Relaxed structures from a DFT study of these cases:
- trimethoxy(propyl)silane adsorbed on amorphous MoO3 with 4.1 OH per nm² (a model of molybdenum's native oxide)
- the reaction Si(nPr)(OMe)3 → Si(nPr)(OMe)2* + OMe* (Si(nPr)(OMe)3 = trimethoxy(propyl)silane) on amorphous MoO3 with 4.1 OH per nm² (a model of molybdenum's native oxide)
- the reaction O-H* + Si(nPr)(OMe)3 → O-Si(nPr)(OMe)2* + MeOH (Si(nPr)(OMe)3 = trimethoxy(propyl)silane) on amorphous MoO3 with 4.1 OH per nm² (a model of molybdenum's native oxide)

They can include metastable forms and reference structures, such as a clean host or a free molecule. Learned potentials proposed many of the starting structures, and made any amorphous part.

A slab (C5H18Mo24O77Si), relaxed in r2SCAN+rVV10 with the first 43 atoms held:
125
Lattice="13 0 0 -6.5 11.2583 0 0 0 35" pbc="T T F"
O -2.15 4.494 6
O -0.95 9.185 7.228
O 8.567 1.091 7.396
Mo -2.117 4.834 7.626
O -1.539 6.527 7.747
O 6.435 5.624 7.984
O 9.152 5.327 8.115
O -0.499 4.086 8.322
O 10.257 3.019 8.43
O 5.812 8.746 8.506
O 2.169 2.164 8.592
O 3.189 4.625 8.637
Mo -1.074 8.255 8.609
O 0.763 7.199 8.722
Mo 8.962 1.84 8.828
O 2.924 8.847 8.979
O 7.749 3.328 9.081
Mo 7.602 5.463 9.164
O -2.623 8.65 9.317
O 4.824 2.537 9.488
Mo 2.947 3.269 9.6
O 0.022 9.267 9.84
O 9.829 0.616 9.915
O -0.38 1.605 9.936
O 7.693 7.056 9.885
Mo 1.635 8.255 9.87
Mo -0.29 3.282 9.985
O -5.095 9.765 10.029
O 7.378 1.193 10.089
Mo 6.277 8.704 10.109
O -2.503 11.09 10.23
Mo 6.331 2.698 10.397
O 1.331 3.843 10.587
O 6.424 4.612 10.554
O -1.199 6.78 10.633
O 5.244 7.024 10.683
O 5.21 9.742 10.908
Mo -3.538 9.984 10.949
O 9.081 5.018 10.977
O -1.529 3.874 11.064
O 2.178 7.141 11.236
O 3.85 4.557 11.278
O 2.118 9.838 11.312
O 3.024 2.052 11.451
Mo 9.019 0.252 11.622
O 9.067 2.454 11.704
Mo 4.908 5.761 11.885
O -2.702 8.597 11.973
O 5.963 2.444 12.054
Mo 9.676 4.039 12.278
Mo -1.5 7.239 12.257
O 7.202 8.258 12.307
O -4.088 10.899 12.351
O 10.316 0.204 12.669
O 7.524 0.512 12.837
O 0.17 7.743 12.763
O -2.133 5.758 12.941
O 0.825 2.011 13.037
Mo 2.724 1.693 13.13
O 6.131 5.129 13.084
O 3.916 6.668 13.076
Mo 1.95 7.056 13.215
O 11.096 3.084 13.494
O 4.551 0.739 13.614
O 8.624 4.405 13.621
O 1.472 5.565 13.828
O 3.298 3.081 13.882
Mo 6.276 1.176 13.976
Mo 7.113 8.39 14.039
Mo -0.547 2.248 14.277
O -1.852 8.048 14.431
O 2.193 8.162 14.5
O 5.707 9.322 14.505
O 6.572 2.859 14.618
O -4.466 9.132 14.742
O 7.137 6.74 14.824
O 2.137 0.749 14.909
Mo 6.734 4.757 14.902
H -2.245 10.764 14.946
O 11.95 0.725 14.977
H 2.832 9.485 15.04
O 6.571 0.235 15.332
O 3.312 10.311 15.35
O 0.058 3.242 15.516
O 5.307 4.937 15.737
H -0.798 4.755 15.823
O -2.464 10.401 15.829
H 8.501 6.895 15.883
O -1.528 5.384 16.011
Mo -2.453 8.387 16.009
O 7.982 4.669 16.214
Mo 4.895 10.323 16.249
O -3.621 6.859 16.327
O 10.183 3.003 16.447
Mo -4.39 11.053 16.42
O -6.11 10.605 16.631
Mo 9.907 4.654 16.732
O 4.9 8.825 16.997
H 8.361 1.397 17.074
O -1.182 8.125 17.051
H 6.036 2.485 17.247
O -3.817 9.312 17.377
O 10.937 0.199 17.583
O 2.421 0.906 17.63
H -4.508 8.78 17.786
H 7.775 0.04 18.01
C 8.247 1.025 18.098
H -0.742 2.463 18.114
H 5.465 1.124 18.209
C 5.96 2.096 18.266
O 9.941 4.854 18.402
Si 9.927 0.769 18.804
H 5.315 2.771 18.831
C 7.341 1.97 18.898
H 7.812 2.956 18.971
C -1.011 2.524 19.172
O 10.653 2.085 19.39
H -0.946 3.561 19.496
H -0.307 1.921 19.751
H 7.242 1.606 19.925
O 3.334 10.851 19.922
H 5.257 10.111 20.215
C 4.414 10.517 20.784
H 11.25 0.134 21.346
H 4.066 9.757 21.481

A slab (C6H22Mo24O78Si), relaxed in r2SCAN+rVV10 with the first 43 atoms held:
131
Lattice="13 0 0 -6.5 11.2583 0 0 0 35" pbc="T T F"
O -2.151 4.494 6
O -0.95 9.185 7.228
O 8.567 1.091 7.396
Mo -2.117 4.834 7.626
O -1.539 6.527 7.747
O 6.435 5.624 7.984
O 9.152 5.327 8.115
O -0.499 4.087 8.322
O 10.257 3.019 8.429
O 5.813 8.746 8.506
O 2.169 2.164 8.592
O 3.189 4.625 8.637
Mo -1.074 8.255 8.609
O 0.763 7.199 8.722
Mo 8.963 1.84 8.828
O 2.924 8.847 8.979
O 7.749 3.328 9.081
Mo 7.602 5.463 9.164
O -2.623 8.65 9.317
O 4.824 2.537 9.488
Mo 2.947 3.269 9.6
O 0.022 9.267 9.84
O 9.829 0.616 9.915
O -0.38 1.605 9.936
O 7.693 7.056 9.885
Mo 1.635 8.255 9.87
Mo -0.291 3.282 9.985
O -5.095 9.765 10.029
O 7.378 1.193 10.089
Mo 6.277 8.704 10.109
O -2.503 11.09 10.23
Mo 6.331 2.698 10.397
O 1.331 3.843 10.587
O 6.424 4.612 10.554
O -1.199 6.78 10.633
O 5.244 7.024 10.683
O 5.21 9.742 10.908
Mo -3.538 9.984 10.949
O 9.081 5.018 10.977
O -1.529 3.874 11.064
O 2.178 7.141 11.236
O 3.85 4.557 11.278
O 2.118 9.838 11.312
O 3.042 2.05 11.44
Mo 9.015 0.252 11.616
O 9.052 2.443 11.659
Mo 4.916 5.757 11.892
O -2.685 8.607 11.989
O 5.967 2.444 12.054
Mo 9.669 4.01 12.257
Mo -1.498 7.245 12.255
O -4.084 10.898 12.347
O 7.15 8.297 12.374
O 10.316 0.212 12.658
O 7.53 0.514 12.841
O 0.152 7.746 12.772
O 0.837 2.021 12.97
O -2.148 5.766 12.979
Mo 2.734 1.707 13.121
O 6.124 5.167 13.095
O 3.903 6.671 13.087
Mo 1.97 7.045 13.215
O 11.083 3.058 13.446
O 4.547 0.752 13.608
O 8.588 4.366 13.577
O 1.445 5.563 13.814
O 3.29 3.106 13.866
Mo 6.278 1.176 13.979
Mo 7.102 8.379 14.11
Mo -0.54 2.219 14.209
O -1.905 8.035 14.49
O 2.154 8.152 14.512
O 6.574 2.848 14.62
H -2.304 5.412 14.749
O 5.666 9.224 14.673
O 7.273 6.714 14.843
O -4.5 9.184 14.777
O 11.909 0.694 14.887
O 2.102 0.785 14.885
Mo 6.839 4.74 14.93
H -2.295 10.826 14.885
H 2.805 9.48 15.046
O 6.568 0.231 15.334
O 3.287 10.31 15.335
O 0.033 3.146 15.492
O -2.317 4.82 15.525
O 5.402 4.964 15.757
O -2.492 10.482 15.784
H 8.598 6.894 15.971
Mo -2.47 8.492 16.062
O 8.059 4.606 16.212
Mo 4.841 10.421 16.272
Mo -4.43 11.118 16.425
H -0.104 5.567 16.488
O -3.57 6.957 16.495
O -6.155 10.699 16.629
O -1.181 8.233 17.096
Mo 9.936 4.726 17.205
O 4.813 9.047 17.227
H 10.645 1.401 17.363
O 10.061 3.05 17.441
O -3.805 9.443 17.383
O 10.879 0.452 17.487
O 2.378 1.008 17.603
C -0.161 5.425 17.571
H 6.332 6.466 17.618
H 0.313 4.475 17.824
H 6.068 3.78 17.913
O -1.523 5.384 17.967
H 0.32 6.255 18.087
H -4.272 8.892 18.066
O 8.898 5.288 18.649
H 4.326 5.492 18.596
C 6.234 6.473 18.71
C 5.785 3.954 18.952
H 5.825 7.458 18.954
H 5.028 3.214 19.218
C 5.259 5.37 19.153
Si 7.915 6.352 19.442
O -4.383 7.853 19.37
H 6.666 3.762 19.571
H -2.362 7.377 19.628
H -2.812 9.08 19.864
C -3.121 8.05 20.035
H 5.017 5.518 20.209
O 7.891 5.873 20.993
H 8.668 3.944 21.073
H -3.239 7.879 21.106
C 8.725 4.898 21.602
H 9.769 5.225 21.618
H 8.383 4.76 22.627

A slab (C6H22Mo24O78Si), relaxed in r2SCAN+rVV10 with the first 43 atoms held:
131
Lattice="13 0 0 -6.5 11.2583 0 0 0 35" pbc="T T F"
O -2.15 4.494 6
O -0.95 9.185 7.229
O 8.567 1.091 7.396
Mo -2.117 4.834 7.626
O -1.539 6.527 7.747
O 6.435 5.624 7.984
O 9.152 5.327 8.115
O -0.499 4.086 8.322
O 10.257 3.019 8.43
O 5.812 8.746 8.506
O 2.169 2.164 8.592
O 3.189 4.625 8.637
Mo -1.074 8.255 8.609
O 0.763 7.199 8.722
Mo 8.962 1.84 8.828
O 2.924 8.847 8.979
O 7.749 3.328 9.081
Mo 7.602 5.463 9.164
O -2.623 8.65 9.317
O 4.824 2.537 9.488
Mo 2.947 3.269 9.6
O 0.022 9.267 9.84
O 9.829 0.616 9.915
O -0.38 1.605 9.937
O 7.693 7.056 9.885
Mo 1.635 8.255 9.87
Mo -0.29 3.282 9.985
O -5.095 9.765 10.029
O 7.378 1.193 10.089
Mo 6.277 8.704 10.109
O -2.503 11.09 10.23
Mo 6.331 2.698 10.397
O 1.331 3.843 10.587
O 6.424 4.612 10.554
O -1.199 6.78 10.633
O 5.244 7.024 10.683
O 5.21 9.742 10.908
Mo -3.538 9.984 10.949
O 9.081 5.018 10.977
O -1.529 3.874 11.064
O 2.178 7.141 11.236
O 3.85 4.557 11.278
O 2.118 9.838 11.312
O 3.042 2.05 11.441
Mo 9.015 0.252 11.616
O 9.051 2.445 11.669
Mo 4.915 5.758 11.892
O -2.686 8.606 11.988
O 5.965 2.441 12.053
Mo 9.668 4.014 12.261
Mo -1.499 7.244 12.255
O -4.085 10.898 12.347
O 7.141 8.294 12.382
O 10.316 0.211 12.659
O 7.527 0.508 12.838
O 0.15 7.746 12.774
O 0.838 2.027 12.971
O -2.148 5.766 12.979
Mo 2.734 1.707 13.121
O 6.124 5.163 13.092
O 3.906 6.675 13.087
Mo 1.974 7.057 13.216
O 11.085 3.07 13.451
O 4.545 0.75 13.607
O 8.587 4.375 13.58
O 1.454 5.581 13.833
O 3.292 3.104 13.868
Mo 6.278 1.169 13.977
Mo 7.086 8.38 14.118
Mo -0.535 2.235 14.214
O -1.917 8.032 14.49
O 2.164 8.178 14.499
O 6.586 2.84 14.613
O 5.655 9.237 14.676
H -2.311 5.41 14.769
O -4.511 9.176 14.788
O 11.915 0.713 14.896
O 2.097 0.782 14.884
Mo 6.829 4.734 14.929
O 7.24 6.715 14.856
H -2.302 10.821 14.879
H 2.805 9.513 15.037
O 6.566 0.224 15.332
O 3.283 10.344 15.33
O 0.043 3.167 15.491
O -2.323 4.821 15.546
O 5.383 4.93 15.747
O -2.498 10.479 15.779
H 8.576 6.901 15.981
Mo -2.48 8.49 16.062
O 8.044 4.605 16.213
Mo 4.835 10.441 16.275
Mo -4.435 11.119 16.427
O -3.588 6.96 16.499
H -0.099 5.534 16.565
O -6.16 10.7 16.634
O -1.191 8.222 17.094
Mo 9.908 4.735 17.218
O 4.786 9.065 17.226
H 10.64 1.419 17.371
H 3.84 6.046 17.422
O -3.801 9.451 17.39
O 10.877 0.471 17.493
O 10.035 3.061 17.463
O 2.372 1.014 17.601
C -0.191 5.403 17.647
H 6.323 6.855 17.612
H 0.253 4.445 17.923
O -1.565 5.397 18.003
H -4.245 8.914 18.099
H 0.294 6.225 18.17
H 5.681 4.563 18.334
C 3.877 5.736 18.468
H 3.235 4.86 18.583
O 8.837 5.3 18.64
C 6.248 6.623 18.681
C 5.308 5.427 18.892
H 3.465 6.548 19.071
H 5.809 7.519 19.136
Si 7.913 6.416 19.429
O -4.335 7.886 19.403
H -2.312 7.402 19.609
H 5.315 5.138 19.949
H -2.761 9.093 19.924
C -3.063 8.056 20.058
H 8.32 3.927 20.76
O 7.898 5.958 20.986
H -3.164 7.834 21.12
C 7.913 4.629 21.491
H 6.9 4.32 21.757
H 8.535 4.608 22.385

A slab (C6H22Mo24O78Si), relaxed in r2SCAN+rVV10 with the first 43 atoms held:
131
Lattice="13 0 0 -6.5 11.2583 0 0 0 35" pbc="T T F"
O -2.15 4.494 6
O -0.95 9.185 7.228
O 8.567 1.091 7.396
Mo -2.117 4.834 7.626
O -1.539 6.527 7.747
O 6.435 5.624 7.984
O 9.152 5.327 8.115
O -0.499 4.086 8.322
O 10.257 3.019 8.43
O 5.812 8.746 8.506
O 2.169 2.164 8.592
O 3.189 4.625 8.637
Mo -1.074 8.255 8.609
O 0.763 7.199 8.722
Mo 8.962 1.84 8.828
O 2.924 8.847 8.979
O 7.749 3.328 9.081
Mo 7.602 5.463 9.164
O -2.623 8.65 9.317
O 4.824 2.537 9.488
Mo 2.947 3.269 9.6
O 0.022 9.267 9.84
O 9.829 0.616 9.915
O -0.38 1.605 9.936
O 7.693 7.056 9.885
Mo 1.635 8.255 9.87
Mo -0.29 3.282 9.985
O -5.095 9.765 10.029
O 7.378 1.193 10.089
Mo 6.277 8.704 10.109
O -2.503 11.09 10.23
Mo 6.331 2.698 10.397
O 1.331 3.843 10.587
O 6.424 4.612 10.554
O -1.199 6.78 10.633
O 5.244 7.024 10.683
O 5.21 9.742 10.908
Mo -3.538 9.984 10.949
O 9.081 5.018 10.977
O -1.529 3.874 11.064
O 2.178 7.141 11.236
O 3.85 4.557 11.278
O 2.118 9.838 11.312
O 3.019 2.057 11.441
Mo 9.03 0.251 11.622
O 9.086 2.442 11.694
Mo 4.906 5.763 11.887
O -2.71 8.587 11.989
O 6 2.465 12.062
Mo 9.676 4.035 12.273
Mo -1.514 7.226 12.262
O 7.111 8.239 12.346
O -4.108 10.903 12.329
O 10.33 0.189 12.662
O 0.156 7.743 12.767
O 7.55 0.51 12.877
O -2.143 5.732 12.927
O 0.835 2.023 13.025
Mo 2.737 1.696 13.126
O 6.121 5.129 13.104
O 3.908 6.666 13.072
Mo 1.938 7.06 13.213
O 4.583 0.782 13.455
O 11.094 3.103 13.509
O 8.601 4.374 13.606
O 1.469 5.568 13.83
Mo 6.246 1.17 13.944
O 3.303 3.09 13.875
Mo 7.119 8.354 14.082
Mo -0.533 2.257 14.252
O -1.859 7.904 14.481
O 2.2 8.166 14.495
O 6.535 2.84 14.621
O -4.452 9.156 14.654
O 5.714 9.232 14.679
O 2.26 0.71 14.875
O 11.965 0.715 14.896
Mo 6.761 4.733 14.896
O 7.233 6.691 14.85
H 2.891 9.459 15.068
O 6.404 0.205 15.34
O 3.368 10.28 15.387
O 0.074 3.201 15.535
H -1.511 10.734 15.724
O 5.358 4.959 15.767
O -2.355 10.255 15.907
H -0.765 4.589 15.991
H 8.553 6.785 15.998
Mo -2.402 8.275 16.08
O 8.027 4.566 16.202
O -1.488 5.228 16.204
Mo 4.938 10.403 16.298
O -3.555 6.707 16.4
Mo -4.296 10.974 16.375
O 10.2 2.854 16.513
O -6.052 10.682 16.59
Mo 9.905 4.52 16.812
H 10.725 1.396 17.126
O -1.101 7.995 17.082
O -3.899 9.166 17.234
O 4.914 9.068 17.306
H 6.437 6.867 17.415
O 10.995 0.495 17.454
O 2.599 0.795 17.588
H -4.611 8.691 17.779
C 6.779 6.822 18.448
O 9.845 4.68 18.485
H 7.506 6.015 18.57
O 7.372 8.085 18.776
H 5.915 6.632 19.085
H -2.904 7.226 19.102
H 6.569 10.97 19.26
H 1.321 0.771 19.929
H -0.607 6.864 19.942
H 4.939 8.843 19.863
H -2.357 8.642 19.977
C -2.643 7.592 20.099
C -5.77 11.135 20.116
O -4.871 10.045 20.3
Si 7.704 8.482 20.374
C -1.46 6.788 20.619
H -1.724 5.733 20.713
C 5.045 8.595 20.923
H 0.124 0.028 21.012
C -3.879 7.492 21.004
H 8.812 6.444 21.095
H 4.355 7.786 21.166
O 6.366 8.169 21.241
H 4.782 9.471 21.52
H -1.147 7.146 21.603
H -3.637 7.824 22.02
